Relaxed point defects in Ge2NaLi3CdTeSe6 (Cc)

Each is one defect in a periodic cell, named by the atoms that it adds and removes. Nearby atoms may have rearranged, and its site needn't be the most stable one. Unless it was free, the lattice is the bulk crystal's, which may come from another functional.

Na in place of one Se atom (Cd4Ge8Li12Na5Se23Te4, charge -1), relaxed in r2SCAN+rVV10:
56
Lattice="-9.382 3.5057 0.1663 1.1663 0 -11.0111 0 -14.0228 0" pbc="T T T"
Se -4.676 -11.653 -10.513
Ge -4.215 -2.61 -10.455
Se -0.702 -12.791 -10.266
Se -0.994 -5.557 -10.307
Na -6.46 -4.71 -10.333
Ge -4.159 -9.425 -10.12
Cd -0.68 -8.145 -9.757
Cd -0.42 -1.355 -9.52
Te -6.287 -8.122 -9.251
Te -6.379 -1.249 -9.198
Se -2.765 -1.916 -8.56
Li -5.762 1.361 -8.46
Se -2.697 -9.078 -8.307
Se -8.092 -4.59 -7.854
Na -1.755 -11.732 -7.814
Na -2.273 -4.615 -7.812
Se -7.871 2.326 -7.474
Li -6.685 -6.512 -7.101
Li -7.215 -2.474 -6.848
Li -7.1 -9.487 -6.575
Se -4.084 1.103 -6.647
Se -4.416 -5.911 -6.307
Se 0.146 -4.53 -6.268
Li -3.493 -1.321 -6.219
Se 0.506 -11.274 -6.121
Li -3.417 -8.191 -6.018
Ge -8.697 1.205 -5.569
Ge -8.382 -5.313 -5.406
Se -5.441 -2.448 -5.016
Se -1.202 -1.139 -4.986
Se -5.201 -9.565 -4.853
Ge -4.733 -11.875 -4.699
Se -1.237 -8.132 -4.72
Ge -4.851 -4.635 -4.375
Cd -0.641 -12.651 -4.227
Cd -0.88 -5.565 -4.061
Te -6.918 1.104 -3.627
Se -3.06 -12.34 -3.069
Se -2.97 -4.535 -2.939
Na -2.791 -9.575 -2.799
Li -6.411 -1.6 -2.849
Li -6.219 -8.401 -2.724
Li 0.284 -8.25 -2.682
Te -6.528 -5.646 -2.638
Na -2.651 -1.741 -2.603
Se -8.457 -9.379 -1.877
Se -8.623 -2.355 -1.754
Se -4.837 -0.979 -1.072
Li -7.755 2.32 -1.132
Li -4.094 -5.745 -1.039
Se -4.416 -8.316 -0.916
Se -0.608 -9.553 -0.74
Se -0.502 -2.408 -0.677
Li -3.929 1.299 -0.699
Ge 0.004 -11.769 -0.193
Ge -0.11 -4.654 -0.069

Na in place of one Se atom (Cd4Ge8Li12Na5Se23Te4, charge -3), relaxed in r2SCAN+rVV10:
56
Lattice="-9.382 3.5057 0.1663 1.1663 0 -11.0111 0 -14.0228 0" pbc="T T T"
Se -4.834 -4.468 -10.489
Se -4.699 -11.587 -10.364
Se -0.811 -12.758 -10.248
Se -0.728 -5.608 -10.182
Ge -4.323 -9.288 -10.114
Ge -4.198 -2.223 -9.969
Cd -0.127 -1.323 -9.651
Cd -0.548 -8.129 -9.604
Te -6.503 -8.247 -9.055
Li -6.202 -5.581 -8.671
Se -2.356 -2.157 -8.452
Se -2.752 -8.943 -8.375
Te -5.899 -1.169 -8.35
Na -2.618 -4.962 -8.158
Li -5.782 1.603 -8.178
Na -2.212 -11.714 -8
Na 0.607 -5.167 -7.625
Se -8.133 -4.586 -7.363
Se -7.955 2.466 -7.375
Li -5.864 -3.429 -6.841
Li -7.226 -9.4 -6.478
Se -4.72 -5.82 -6.538
Li -3.496 -1.276 -6.259
Se -4.172 1.227 -6.298
Se 0.052 -11.585 -6.182
Li -3.563 -8.082 -6.151
Ge 0.437 -9.318 -5.633
Ge -8.776 0.928 -5.526
Cd -1.103 -5.167 -5.054
Se -5.307 -9.318 -4.853
Se -1.396 -8.163 -4.899
Se -1.363 -1.376 -4.779
Se -5.229 -2.528 -4.622
Ge -4.807 -11.593 -4.43
Ge -4.987 -4.854 -4.394
Cd -1.044 -12.904 -4.091
Te -7.205 -5.877 -3.452
Te -6.938 1.405 -3.389
Se -3.241 -5.474 -2.999
Se -3.079 -11.762 -2.809
Li -6.476 -8.501 -2.789
Li -6.676 -1.4 -2.782
Na -2.707 -8.929 -2.562
Na -2.823 -2.556 -2.56
Se -8.996 -2.271 -2.397
Se -8.646 -9.343 -1.815
Li -7.962 -4.253 -1.242
Se -4.895 -1.137 -0.96
Li -7.858 2.408 -0.959
Se -4.856 -8.049 -0.946
Se -0.528 -2.472 -0.818
Li -4.05 1.231 -0.723
Se -0.517 -9.4 -0.593
Li -4.02 -5.674 -0.553
Ge -0.104 -11.687 -0.123
Ge -9.054 -1.277 -0.145

Na in place of one Se atom (Cd4Ge8Li12Na5Se23Te4, charge +2, atomic moments summing to 0.6 μB), loosely relaxed in r2SCAN+rVV10:
56
Lattice="-9.382 3.5057 0.1663 1.1663 0 -11.0111 0 -14.0228 0" pbc="T T T"
Cd -1.126 -8.508 -10.633
Se -4.823 -11.66 -10.459
Se -4.592 -4.472 -10.483
Se -0.747 -12.771 -10.345
Ge -4.244 -2.164 -10.154
Ge -4.336 -9.409 -10.106
Se -0.718 -5.916 -10.002
Cd -0.345 -1.277 -9.59
Te -6.447 -8.148 -9.148
Te -6.477 -1.313 -9.005
Li -5.684 -5.522 -8.558
Se -2.586 -9.208 -8.533
Se -2.674 -1.763 -8.434
Li -5.922 1.465 -8.368
Na -2.236 -12.03 -8.004
Na -2.346 -4.543 -7.981
Na 0.627 -6.852 -7.598
Se -8.021 2.459 -7.351
Li -7.194 -9.313 -6.589
Se -4.365 -6.005 -6.559
Se -4.399 0.854 -6.471
Li -3.392 -8.316 -6.344
Se 0.131 -4.393 -6.193
Se 0.044 -11.611 -6.129
Li -3.42 -1.448 -6.053
Li -6.543 -0.766 -5.962
Ge 0.555 -2.139 -5.604
Ge -8.585 -5.962 -5.407
Se -1.031 -7.99 -5.315
Se -5.192 -9.528 -5.046
Se -5.229 -2.642 -4.748
Ge -4.832 -11.808 -4.635
Ge -4.875 -4.955 -4.563
Se -1.366 -1.27 -4.644
Cd -0.813 -5.589 -4.053
Cd -0.914 -12.778 -3.933
Te -6.99 1.145 -3.547
Te -6.947 -6 -3.366
Na -2.744 -9.114 -3.105
Se -3.187 -5.447 -2.962
Se -3.206 -11.954 -2.943
Li -6.297 -8.704 -2.92
Li -6.48 -1.665 -2.742
Na -2.979 -2.573 -2.551
Se -8.472 -9.517 -1.854
Se -8.667 -2.482 -1.758
Se -0.451 -9.619 -1.04
Se -4.695 -8.219 -0.983
Li -7.758 -4.675 -0.968
Se -4.832 -1.01 -1.041
Li -7.939 2.189 -1.028
Se -0.68 -2.624 -0.682
Li -4.044 1.339 -0.69
Li -3.935 -5.759 -0.556
Ge -0.008 -11.8 -0.24
Ge -0.08 -4.801 -0.055

Na in place of one Se atom (Cd4Ge8Li12Na5Se23Te4, charge -2, atomic moments summing to 0.5 μB), relaxed in r2SCAN+rVV10:
56
Lattice="-9.382 3.5057 0.1663 1.1663 0 -11.0111 0 -14.0228 0" pbc="T T T"
Se -4.846 -4.494 -10.478
Se -4.702 -11.558 -10.397
Se -0.813 -12.802 -10.218
Ge -4.336 -9.258 -10.155
Se -0.7 -5.645 -10.218
Ge -4.196 -2.247 -9.944
Cd -0.504 -8.169 -9.624
Cd -0.193 -1.371 -9.598
Te -6.537 -8.319 -9.034
Li -6.191 -5.654 -8.636
Se -2.771 -8.844 -8.422
Na -2.748 -5.085 -8.432
Se -2.39 -2.265 -8.379
Te -5.906 -1.1 -8.401
Li -5.761 1.653 -8.188
Na -2.209 -11.6 -8.04
Na 0.591 -5.102 -7.637
Se -8.091 -4.534 -7.389
Se -8.012 2.244 -7.286
Li -5.794 -3.392 -6.935
Li -7.379 -9.52 -6.465
Se -4.626 -5.789 -6.544
Se -4.126 1.273 -6.332
Se 0.003 -11.51 -6.17
Li -3.633 -8.119 -6.169
Li -3.48 -1.227 -6.243
Ge 0.476 -9.249 -5.663
Ge 0.458 -2.607 -5.533
Se -1.39 -8.051 -4.987
Se -5.412 -9.337 -4.902
Cd -0.862 -5.256 -4.686
Se -5.241 -2.487 -4.692
Se -1.418 -1.291 -4.702
Ge -4.859 -11.593 -4.477
Ge -4.949 -4.793 -4.44
Cd -1.113 -12.785 -4.065
Te -7.159 -5.855 -3.495
Te -6.953 1.289 -3.429
Se -3.196 -5.387 -3.02
Se -3.172 -11.688 -2.809
Li -6.517 -8.499 -2.817
Li -6.521 -1.434 -2.743
Na -2.711 -8.86 -2.605
Na -2.788 -2.52 -2.487
Se -8.812 -2.3 -2.327
Se -8.677 -9.355 -1.841
Li -7.942 -4.382 -1.218
Se -4.905 -8.01 -0.993
Li -7.854 2.398 -1.013
Se -4.807 -1.158 -0.912
Se -0.49 -2.495 -0.751
Li -4.044 1.246 -0.696
Se -0.538 -9.456 -0.621
Li -4.01 -5.659 -0.599
Ge -0.112 -11.734 -0.119
Ge -9.023 -1.274 -0.058

Na in place of one Te atom (Cd4Ge8Li12Na5Se24Te3, charge +1), relaxed in r2SCAN+rVV10:
56
Lattice="-9.382 3.5057 0.1663 1.1663 0 -11.0111 0 -14.0228 0" pbc="T T T"
Ge -7.846 -8.211 -10.757
Se -4.809 -11.552 -10.516
Se -0.677 -12.66 -10.374
Ge -3.86 -9.494 -10.41
Se -4.775 -4.521 -10.353
Se -0.729 -5.726 -10.312
Ge -4.26 -2.23 -10.245
Cd -0.234 -8.286 -9.788
Cd -0.406 -1.106 -9.62
Te -6.404 -1.133 -9.117
Se -2.583 -8.988 -8.578
Se -2.673 -1.924 -8.521
Li -5.906 1.554 -8.304
Na -2.156 -11.84 -8.137
Na -2.265 -4.736 -8.148
Li -5.516 -4.214 -7.877
Na -6.826 -7.623 -7.74
Se -8.003 -4.847 -7.452
Se -8.081 2.397 -7.342
Se -4.371 -6.086 -6.69
Li -7.512 -2.434 -6.69
Se -4.214 1.061 -6.581
Li -3.507 -8.416 -6.257
Se -0.025 -11.549 -6.193
Se -0.115 -4.553 -6.23
Li -3.433 -1.294 -6.193
Ge 0.495 -2.354 -5.678
Ge 0.503 -9.32 -5.634
Li -7.855 -9.945 -5.462
Se -5.383 -2.645 -5.283
Se -5.438 -9.499 -5.1
Se -1.407 -8.216 -4.901
Ge -4.946 -4.901 -4.765
Se -1.355 -1.237 -4.764
Ge -4.911 -11.778 -4.735
Cd -0.977 -5.718 -4.021
Cd -1.056 -12.689 -3.924
Te -7.018 1.07 -3.655
Te -7.074 -5.844 -3.558
Li -6.384 -1.643 -3.07
Se -3.36 -11.928 -2.962
Se -3.359 -5.159 -3.028
Li -6.442 -8.563 -2.947
Na -2.684 -9.201 -2.552
Na -2.675 -2.419 -2.51
Se -8.572 -9.307 -1.935
Se -8.575 -2.306 -1.9
Li -7.863 2.439 -1.292
Se -4.817 -1.132 -1.171
Se -4.885 -8.006 -1.083
Li -7.884 -4.579 -0.998
Se -0.464 -9.562 -0.797
Se -0.491 -2.417 -0.666
Li -3.966 1.171 -0.679
Li -4.052 -5.621 -0.617
Ge 0.001 -4.653 -0.172

Na in place of one Te atom (Cd4Ge8Li12Na5Se24Te3, charge +3), loosely relaxed in r2SCAN+rVV10:
56
Lattice="-9.382 3.5057 0.1663 1.1663 0 -11.0111 0 -14.0228 0" pbc="T T T"
Se -4.688 -11.722 -10.403
Se -4.712 -4.508 -10.351
Ge -3.846 -9.617 -10.271
Se -0.748 -5.746 -10.278
Ge -4.252 -2.197 -10.249
Se -0.409 -12.705 -10.063
Cd -0.261 -8.236 -9.607
Cd -0.312 -1.418 -9.615
Te -6.384 -1.145 -9.099
Na -6.287 -6.692 -9.043
Se -2.502 -9.147 -8.49
Se -2.675 -1.809 -8.511
Na -2.316 -11.954 -8.099
Li -5.779 1.464 -8.107
Na -2.086 -4.64 -8.015
Li -5.273 -3.994 -7.739
Se -7.859 -4.78 -7.489
Se -8.003 2.365 -7.335
Se -4.273 -6.083 -6.765
Li -7.36 -2.435 -6.596
Se 0.089 -11.568 -6.46
Li -3.502 -8.414 -6.239
Se 0.093 -4.546 -6.16
Se -4.138 1.084 -6.23
Li -7.333 -9.574 -6.11
Li -3.437 -1.365 -6.142
Ge 0.561 -9.367 -5.766
Ge -8.782 1.185 -5.439
Se -5.275 -2.741 -5.155
Se -1.328 -8.29 -4.971
Ge -4.872 -5.04 -4.774
Se -5.261 -9.439 -4.736
Se -1.37 -1.419 -4.75
Cd -1.188 -12.825 -4.531
Ge -4.867 -11.725 -4.404
Cd -0.886 -5.799 -4.064
Te -7.059 -5.932 -3.659
Te -7.013 1.172 -3.434
Se -3.315 -5.482 -3.04
Li -6.408 -1.618 -3.037
Se -3.044 -11.996 -2.795
Li -6.671 -8.563 -2.844
Na -3.027 -8.868 -2.661
Na -2.796 -2.673 -2.581
Se -8.892 -9.489 -2.13
Se -8.557 -2.414 -1.86
Li -7.669 -4.648 -1.166
Se -4.754 -1.175 -1.185
Ge -0.836 -11.686 -0.963
Li -7.899 2.44 -0.999
Se -0.566 -9.384 -0.865
Se -0.533 -2.541 -0.754
Se -5.421 -7.95 -0.718
Li -4.046 -5.704 -0.607
Li -3.794 1.005 -0.51
Ge 0.016 -4.749 -0.155

Na in place of one Te atom (Cd4Ge8Li12Na5Se24Te3, charge -1), relaxed in r2SCAN+rVV10:
56
Lattice="-9.382 3.5057 0.1663 1.1663 0 -11.0111 0 -14.0228 0" pbc="T T T"
Se -0.658 -5.851 -10.485
Se -4.788 -4.586 -10.48
Se -0.793 -12.738 -10.402
Se -4.787 -11.301 -10.388
Ge -4.239 -2.319 -10.239
Ge -4.669 -8.854 -9.885
Cd -0.322 -8.468 -9.76
Cd -0.484 -1.134 -9.553
Te -6.37 -1.205 -9.103
Se -2.561 -8.604 -8.498
Se -2.644 -2.261 -8.491
Li -5.865 1.55 -8.462
Na -2.38 -11.422 -8.41
Na -2.195 -5.179 -8.244
Li -5.476 -4.333 -7.987
Na -6.649 -7.619 -7.856
Se -7.975 -4.816 -7.429
Se -8.045 2.364 -7.355
Li -7.449 -2.444 -6.683
Se -4.147 1.096 -6.666
Se -4.335 -6.049 -6.586
Se -0.027 -11.517 -6.339
Se -0.087 -4.601 -6.26
Li -3.487 -1.315 -6.296
Li -3.306 -8.359 -6.171
Ge 0.491 -2.383 -5.708
Ge 0.564 -9.337 -5.616
Li -7.782 -9.876 -5.528
Se -5.421 -2.57 -5.175
Se -5.348 -9.497 -5.089
Se -1.402 -1.295 -4.861
Ge -4.88 -11.795 -4.796
Ge -4.91 -4.821 -4.697
Se -1.319 -8.329 -4.649
Cd -1.067 -12.709 -4.131
Cd -0.958 -5.76 -4.027
Te -7.018 1.116 -3.679
Te -6.988 -5.953 -3.561
Se -3.366 -12.113 -3.011
Se -3.259 -4.958 -3.012
Li -6.298 -1.535 -2.984
Li -6.374 -8.667 -2.847
Na -2.582 -2.24 -2.452
Na -2.879 -9.354 -2.321
Se -8.64 -9.387 -2.094
Se -8.482 -2.265 -1.946
Li -7.908 -4.623 -1.112
Se -4.757 -1.079 -1.066
Li -7.751 2.485 -1.111
Se -4.968 -8.027 -0.985
Se -0.469 -9.616 -0.808
Li -4.067 -5.767 -0.74
Se -0.424 -2.413 -0.6
Li -4.198 1.378 -0.584
Ge -9.337 -1.171 -0.026
Ge -9.092 -8.342 0.143

Na in place of one Te atom (Cd4Ge8Li12Na5Se24Te3, charge +2, atomic moments summing to 0.6 μB), loosely relaxed in r2SCAN+rVV10:
56
Lattice="-9.382 3.5057 0.1663 1.1663 0 -11.0111 0 -14.0228 0" pbc="T T T"
Se -4.677 -11.725 -10.407
Se -4.724 -4.486 -10.396
Ge -3.834 -9.622 -10.256
Se -0.742 -5.766 -10.3
Ge -4.24 -2.182 -10.27
Se -0.265 -12.68 -9.961
Cd -0.271 -8.263 -9.619
Cd -0.313 -1.323 -9.607
Na -6.592 -6.711 -9.364
Te -6.386 -1.145 -9.106
Se -2.484 -9.193 -8.469
Se -2.675 -1.863 -8.521
Na -2.282 -12.027 -8.073
Na -2.124 -4.677 -8.059
Li -5.82 1.496 -8.124
Li -5.334 -4.025 -7.786
Se -7.889 -4.816 -7.468
Se -8.035 2.349 -7.3
Se -4.316 -6.083 -6.793
Li -7.416 -2.458 -6.584
Se 0.025 -11.596 -6.339
Se -4.198 1.051 -6.301
Li -3.514 -8.396 -6.246
Se 0.026 -4.55 -6.187
Li -3.486 -1.342 -6.201
Li -7.374 -9.582 -6.085
Ge 0.546 -9.393 -5.73
Ge 0.552 -2.337 -5.579
Se -5.304 -2.736 -5.176
Se -1.333 -8.275 -4.954
Se -5.265 -9.454 -4.802
Ge -4.887 -5.035 -4.801
Se -1.437 -1.399 -4.784
Ge -4.854 -11.757 -4.43
Cd -1.089 -12.854 -4.289
Cd -0.888 -5.79 -4.063
Te -7.051 -5.944 -3.642
Te -7.051 1.129 -3.476
Se -3.322 -5.454 -3.058
Li -6.374 -1.575 -3.047
Li -6.56 -8.582 -2.852
Se -2.989 -11.826 -2.667
Na -2.893 -8.847 -2.59
Na -2.782 -2.656 -2.597
Se -8.72 -9.503 -2.062
Se -8.536 -2.352 -1.885
Li -7.684 -4.597 -1.211
Se -4.725 -1.113 -1.183
Ge -0.932 -11.742 -1.053
Li -7.876 2.373 -1.053
Se -0.388 -9.427 -0.736
Se -5.362 -7.943 -0.704
Se -0.551 -2.521 -0.731
Li -4.04 -5.689 -0.619
Li -3.698 1.042 -0.423
Ge 0.01 -4.73 -0.162

Na in place of one Cd atom (Cd3Ge8Li12Na5Se24Te4, charge -1), relaxed in r2SCAN+rVV10:
56
Lattice="-9.382 3.5057 0.1663 1.1663 0 -11.0111 0 -14.0228 0" pbc="T T T"
Se -4.679 -11.508 -10.398
Se -4.743 -4.508 -10.407
Se -0.741 -12.665 -10.301
Se -0.732 -5.736 -10.252
Ge -4.302 -2.215 -10.156
Ge -4.267 -9.199 -10.09
Na -0.343 -8.481 -9.793
Cd -0.374 -1.195 -9.627
Te -6.473 -8.138 -9.145
Te -6.436 -1.118 -9.081
Se -2.657 -1.891 -8.48
Se -2.723 -8.797 -8.404
Li -5.849 1.546 -8.376
Li -5.891 -5.451 -8.293
Na -2.216 -11.554 -8.071
Na -2.232 -4.7 -8.103
Se -8.019 2.379 -7.373
Se -8.054 -4.598 -7.328
Li -7.234 -9.357 -6.607
Li -7.207 -2.385 -6.563
Se -4.194 1.09 -6.578
Se -4.213 -5.969 -6.526
Se 0.071 -11.499 -6.195
Se 0.049 -4.54 -6.232
Li -3.452 -1.278 -6.176
Li -3.513 -8.347 -6.122
Ge 0.562 -2.315 -5.662
Ge 0.59 -9.254 -5.621
Se -5.346 -9.533 -4.895
Se -5.274 -2.488 -4.934
Se -1.356 -8.273 -4.754
Se -1.33 -1.263 -4.79
Ge -4.857 -11.82 -4.673
Ge -4.852 -4.788 -4.652
Cd -0.892 -12.728 -4.082
Cd -0.956 -5.734 -4.085
Te -6.982 1.075 -3.61
Te -6.981 -5.837 -3.525
Se -3.247 -12.191 -2.979
Se -3.246 -5.102 -2.935
Li -6.425 -1.599 -2.862
Li -6.444 -8.552 -2.809
Na -2.866 -9.398 -2.59
Na -2.795 -2.322 -2.56
Se -8.553 -9.573 -1.888
Se -8.615 -2.322 -1.852
Se -0.42 -9.621 -1.082
Li -7.804 -4.601 -1.067
Li -7.7 2.248 -1.066
Se -4.8 -8.079 -1.011
Se -4.824 -1.064 -1.045
Se -0.5 -2.42 -0.718
Li -4.015 -5.715 -0.593
Li -4.039 1.292 -0.638
Ge 0.024 -11.739 -0.285
Ge -0.078 -4.669 -0.13

Na in place of one Ge atom (Cd4Ge7Li12Na5Se24Te4, charge -3), loosely relaxed in r2SCAN+rVV10:
56
Lattice="-9.382 3.5057 0.1663 1.1663 0 -11.0111 0 -14.0228 0" pbc="T T T"
Se -4.862 -11.612 -10.487
Se -4.709 -4.45 -10.487
Se -0.742 -12.657 -10.238
Ge -4.318 -9.37 -10.128
Se -0.887 -5.648 -10.147
Ge -4.329 -2.14 -10.069
Cd -0.265 -1.349 -9.803
Cd -0.57 -8.016 -9.438
Te -6.402 -8.124 -9.067
Te -6.398 -1.301 -8.88
Li -5.884 -5.363 -8.451
Se -2.534 -1.776 -8.524
Se -2.729 -9.204 -8.395
Li -5.866 1.316 -8.339
Na -2.332 -4.567 -8.126
Na -2.121 -11.903 -7.951
Se -7.989 2.37 -7.404
Se -8.036 -4.676 -7.298
Li -7.207 -9.418 -6.637
Se -4.264 -5.972 -6.626
Li -7.14 -2.413 -6.454
Se -4.211 1.078 -6.453
Se 0.059 -4.492 -6.38
Li -3.435 -1.314 -6.274
Li -3.536 -8.326 -6.22
Se 0.093 -11.668 -6.134
Ge 0.586 -2.307 -5.69
Ge 0.573 -9.41 -5.622
Se -5.356 -9.482 -4.935
Se -1.399 -8.411 -4.875
Se -5.109 -2.58 -4.903
Se -1.351 -1.33 -4.796
Ge -4.873 -11.757 -4.596
Ge -4.802 -4.893 -4.646
Cd -0.81 -5.832 -4.244
Cd -1.014 -12.854 -3.99
Te -6.953 -5.971 -3.582
Te -7.01 1.149 -3.553
Se -3.189 -5.391 -3.002
Se -3.239 -11.946 -2.884
Li -6.327 -1.563 -2.941
Li -6.35 -8.556 -2.841
Na -2.924 -2.529 -2.511
Na -2.621 -9.158 -2.441
Se -8.398 -2.522 -2.336
Se -8.583 -9.077 -1.876
Li -7.795 -4.528 -1.156
Li -7.948 2.591 -1.144
Se -4.809 -8.166 -0.972
Se -0.638 -2.064 -1.042
Se -4.869 -1.026 -1.013
Li -4.032 1.273 -0.606
Se -0.502 -9.295 -0.495
Li -4.02 -5.804 -0.499
Na -9.305 -1.088 -0.262
Ge -0.056 -11.557 -0.09

Na in place of one Ge atom (Cd4Ge7Li12Na5Se24Te4, charge -2, atomic moments summing to 0.6 μB), loosely relaxed in r2SCAN+rVV10:
56
Lattice="-9.382 3.5057 0.1663 1.1663 0 -11.0111 0 -14.0228 0" pbc="T T T"
Se -4.852 -11.558 -10.561
Se -4.551 -4.517 -10.437
Se -0.771 -12.56 -10.226
Ge -4.268 -9.334 -10.123
Ge -4.421 -2.169 -10.142
Se -0.55 -5.646 -9.938
Cd -0.396 -1.228 -9.778
Cd -0.477 -8.148 -9.376
Te -6.367 -8.13 -9.049
Te -6.647 -1.399 -8.986
Se -2.727 -1.643 -8.539
Li -6.029 1.355 -8.501
Se -2.688 -9.209 -8.375
Li -5.798 -5.412 -8.38
Na -2.317 -4.439 -8.139
Na -2.198 -11.954 -7.898
Se -8.088 2.378 -7.43
Se -7.973 -4.721 -7.244
Li -7.209 -9.442 -6.627
Se -4.137 -5.956 -6.581
Se -4.413 1.002 -6.561
Li -7.225 -2.419 -6.413
Se 0.01 -4.491 -6.327
Li -3.499 -8.343 -6.186
Li -3.43 -1.281 -6.202
Se 0.096 -11.677 -6.149
Ge 0.538 -2.295 -5.689
Ge -8.774 -5.94 -5.406
Se -5.345 -9.523 -4.933
Se -5.148 -2.569 -4.945
Se -1.374 -8.466 -4.82
Se -1.367 -1.285 -4.786
Ge -4.929 -11.816 -4.658
Ge -4.781 -4.87 -4.638
Cd -0.807 -5.888 -4.209
Cd -0.944 -12.82 -3.978
Te -6.873 -6.048 -3.583
Te -7.076 1.17 -3.557
Se -3.284 -12.109 -2.968
Se -3.129 -5.258 -2.986
Li -6.397 -1.539 -3.01
Li -6.231 -8.613 -2.771
Na -3.014 -2.365 -2.574
Na -2.619 -9.351 -2.417
Se -8.347 -2.697 -2.342
Se -8.537 -9.032 -1.856
Li -7.661 -4.659 -1.116
Li -8.018 2.615 -1.143
Se -0.767 -1.957 -1.013
Se -5.007 -0.98 -1.035
Se -4.68 -8.083 -0.918
Na -0.007 -4.496 -0.76
Li -4.042 1.278 -0.625
Se -0.443 -9.278 -0.498
Li -3.72 -5.72 -0.491
Ge -0.03 -11.542 -0.062

Li in place of one Se atom (Cd4Ge8Li13Na4Se23Te4, charge +1), loosely relaxed in r2SCAN+rVV10:
56
Lattice="-9.382 3.5057 0.1663 1.1663 0 -11.0111 0 -14.0228 0" pbc="T T T"
Ge 1.084 -4.771 -10.988
Cd -1.041 -8.401 -10.653
Se -4.771 -11.533 -10.477
Se -0.714 -12.741 -10.35
Se -4.692 -4.427 -10.197
Ge -4.303 -9.282 -10.126
Ge -4.311 -2.093 -10.099
Se -0.768 -5.837 -9.913
Cd -0.298 -1.249 -9.58
Te -6.421 -8.078 -9.135
Te -6.471 -1.095 -8.963
Se -2.553 -9.103 -8.512
Se -2.687 -1.522 -8.471
Li -5.801 1.593 -8.346
Li -5.896 -5.4 -8.139
Na -2.472 -4.242 -8.003
Na -1.976 -11.878 -7.933
Li -1.223 -6.974 -7.428
Se -7.98 2.374 -7.361
Li -7.169 -9.383 -6.566
Se -4.193 1.03 -6.557
Se -4.142 -6.018 -6.475
Li -7.178 -2.192 -6.409
Se 0.245 -11.453 -6.188
Li -3.429 -8.445 -6.202
Se -0.018 -4.531 -6.173
Li -3.438 -1.294 -6.058
Ge -8.322 -5.659 -5.801
Ge 0.585 -2.281 -5.643
Se -1.065 -8.14 -5.16
Se -5.226 -9.584 -4.915
Se -5.244 -2.615 -4.888
Se -1.281 -1.225 -4.74
Ge -4.802 -11.884 -4.64
Ge -4.788 -4.907 -4.507
Cd -0.791 -12.673 -4.119
Cd -0.908 -5.765 -3.979
Te -6.972 1.039 -3.597
Te -6.932 -5.888 -3.459
Na -2.722 -9.38 -3.052
Se -3.164 -12.21 -2.969
Li -6.322 -8.552 -2.883
Se -3.155 -5.12 -2.814
Li -6.536 -1.711 -2.837
Na -2.894 -2.268 -2.583
Se -8.466 -9.495 -1.881
Se -8.699 -2.501 -1.663
Se -0.413 -9.595 -1.059
Se -4.955 -1.022 -1.054
Li -7.878 2.203 -1.088
Se -4.609 -8.123 -0.994
Li -7.663 -4.693 -0.942
Se -0.647 -2.597 -0.669
Li -4.047 1.312 -0.665
Li -4.034 -5.634 -0.475
Ge 0.026 -11.779 -0.259

Li in place of one Se atom (Cd4Ge8Li13Na4Se23Te4, charge +3), loosely relaxed in r2SCAN+rVV10:
56
Lattice="-9.382 3.5057 0.1663 1.1663 0 -11.0111 0 -14.0228 0" pbc="T T T"
Se -4.689 -11.54 -10.393
Se -0.697 -5.701 -10.177
Se -0.877 -12.791 -10.118
Ge -4.298 -9.263 -10.087
Ge -4.164 -1.513 -10.022
Cd -0.31 -8.258 -9.483
Cd -0.231 -1.283 -9.491
Te -6.48 -8.197 -9.054
Te -6.477 -1.322 -9.041
Se -2.688 -8.721 -8.456
Se -2.615 -1.918 -8.417
Li -5.835 1.499 -8.324
Li -6.018 -5.679 -8.063
Na -2.294 -11.493 -7.967
Na -2.046 -4.669 -7.919
Se -8.027 -4.539 -7.252
Se -7.905 2.466 -7.329
Se -4.176 0.99 -6.575
Li -7.148 -9.316 -6.465
Se -4.136 -5.859 -6.539
Se 0.068 -11.521 -6.271
Se 0.237 -4.454 -6.279
Li -7.113 -2.375 -6.338
Li -3.422 -1.305 -6.063
Li -3.301 -8.19 -6.036
Ge -8.711 1.279 -5.471
Ge -8.764 -5.842 -5.444
Se -5.119 -9.537 -4.977
Se -5.223 -2.453 -4.764
Se -1.269 -1.289 -4.774
Ge -4.78 -11.844 -4.704
Se -1.18 -8.233 -4.568
Ge -4.758 -4.733 -4.617
Cd -0.915 -12.754 -4.171
Cd -0.834 -5.535 -4.165
Te -6.855 -6.037 -3.635
Te -6.957 1.271 -3.542
Se -3.196 -12.244 -2.991
Li -6.41 -8.881 -2.975
Se -3.114 -5.047 -2.96
Li -6.476 -1.392 -2.845
Na -2.943 -9.453 -2.601
Na -2.711 -2.269 -2.537
Li -9.03 -4.706 -2.362
Se -8.55 -2.306 -1.864
Se -8.669 -9.314 -1.802
Se -4.995 -8.097 -1.052
Se -4.765 -0.933 -1.077
Li -7.777 2.433 -1.041
Li -7.326 -6.96 -0.885
Li -3.59 -6.129 -0.831
Se -0.484 -2.427 -0.664
Li -3.981 1.473 -0.666
Se -0.539 -9.536 -0.576
Ge -0.03 -4.67 -0.188
Ge -0.188 -11.818 -0.04
